Orthorhombic IrPO2F6 from first principles

This crystal was derived from CoNO2F6 (C2/m; itself a constructed crystal) by replacing Co by Ir, then replacing N by P.

We optimised the atoms and lattice with plane-wave HSE06+D3 in VASP, keeping the symmetry. We then ran MS1 (VASP) on the result. For comparison we relaxed it with r2SCAN+D3(BJ) (VASP).

Computing times, on virtual CPUs of a shared Intel Xeon server
Method | k-points | One run
HSE06+D3 (VASP) | 3×3×3 | 5 min on 16 CPUs
r2SCAN+D3(BJ) (VASP) | 7×7×6 | 4.9 min on 8 CPUs
MS1 (VASP) | 7×7×6 | 11 min on 4 CPUs
One run is the wall time to compute the 10-atom cell from scratch, at fixed geometry with those k-points, plus any analysis of its bands, orbitals and charges, which differs between methods. Semilocal runs correct the energies, forces and stresses of HSE06+D3 (VASP) for a coarse k-mesh, and a single run's time leaves them out.

The cell's proportions changed by 37% as it relaxed. A machine-learned potential finds that this structure, once disturbed, distorts and gains at least 101 meV per atom. Spin-orbit coupling is left out of the properties listed below, though the crystal holds Ir. The formation energy's elemental references include orthorhombic P. HSE06+D3 (VASP): In tests on layered crystals, this functional mostly had a layer's own lattice within 1%, but put the layers 2 to 3% too far apart. MS1 is a meta-GGA “made simple”, with one fitted parameter. MS1 typically makes a semiconductor's gap 0.6 eV too narrow. The HSE06+D3 k-mesh is coarse, which can put its gap about 0.05 eV off. The spins were started parallel, and another order may lie lower.

Property | Method and value
Band gap (eV) | HSE06+D3 gives 2.14, r2SCAN+D3(BJ) gives 0.52, MS1 gives 0.55
Formation energy (eV/atom) | r2SCAN+D3(BJ) gives −1.543
Spin moment per atom (μB) | HSE06+D3 gives 0.20, r2SCAN+D3(BJ) gives 0.20, MS1 gives 0.20
Volume per atom (Å³) | HSE06+D3 gives 13.55, r2SCAN+D3(BJ) gives 12.68
Harmonic-mean electron mass (m_e) | r2SCAN+D3(BJ) gives 2.565

The crystal is orthorhombic (Cmmm). Its primitive cell in extended XYZ format, in Å:
10
Lattice="4.074 -2.8899 0.0227 4.074 2.8899 0.0227 -0.032 0 5.7531" pbc="T T T"
P 4.058 0 2.899
O 2.627 0 2.891
O 5.489 0 2.907
F 1.833 0 0.01
F 6.315 0 0.035
F 4.066 -1.536 1.385
F 4.05 1.536 4.413
F 4.05 -1.536 4.413
F 4.066 1.536 1.385
Ir 0 0 0

Ir has 6 F at 1.83 to 1.92 Å.